Relaxed crystal structures

NaFeGaF6 (P42nm), relaxed in r2SCAN:
{"group": "P4_2nm", "cell": {"a": 4.77, "c": 9.524}, "sites": [["Na", "2a", 0, 0, 0], ["Fe", "2a", 0, 0, 0.332], ["Ga", "2a", 0, 0, 0.6655], ["F", "4c", 0.3196, 0.3196, 0.0119], ["F", "4c", 0.299, 0.299, 0.3092], ["F", "4c", 0.2786, 0.2786, 0.6741]]}

NaFeSiF7 (Imma), relaxed in r2SCAN:
{"group": "Imma", "cell": {"a": 6.978, "b": 10.361, "c": 7.403}, "sites": [["Na", "4a", 0, 0, 0], ["Fe", "4c", 0.25, 0.25, 0.25], ["Si", "4b", 0, 0, 0.5], ["F", "4e", 0, 0.25, 0.1369], ["F", "8h", 0, 0.4508, 0.7131], ["F", "16j", 0.1762, 0.3905, 0.449]]}

NaFe(BF4)F2 (P2/c), relaxed in r2SCAN:
{"group": "P2/c", "cell": {"a": 4.854, "b": 10.003, "c": 5.633, "beta": 82.89}, "sites": [["Na", "2f", 0.5, 0.2314, 0.75], ["Fe", "2e", 0, 0.065, 0.25], ["B", "2f", 0.5, 0.2949, 0.25], ["F", "4g", 0.2077, 0.0802, 0.9322], ["F", "4g", 0.2967, 0.2102, 0.3807], ["F", "4g", 0.6213, 0.3686, 0.4149]]}

NaFeGeF7 (Imma), relaxed in r2SCAN:
{"group": "Imma", "cell": {"a": 7.082, "b": 10.644, "c": 7.586}, "sites": [["Na", "4a", 0, 0, 0], ["Fe", "4c", 0.25, 0.25, 0.25], ["Ge", "4b", 0, 0, 0.5], ["F", "4e", 0, 0.25, 0.1486], ["F", "8h", 0, 0.4474, 0.7207], ["F", "16j", 0.1861, 0.3882, 0.4449]]}

NaFeSiF7 (C2/m), relaxed in r2SCAN:
{"group": "C2/m", "cell": {"a": 10.257, "b": 8.349, "c": 6.269, "beta": 84.01}, "sites": [["Na", "4f", 0.25, 0.25, 0.5], ["Fe", "4g", 0, 0.1792, 0], ["Si", "4i", 0.3177, 0, 0.8344], ["F", "4i", 0.0414, 0, 0.1914], ["F", "8j", 0.2004, 0.1472, 0.8409], ["F", "8j", 0.4358, 0.1463, 0.8029], ["F", "4i", 0.3186, 0, 0.0935], ["F", "4i", 0.3181, 0, 0.5636]]}
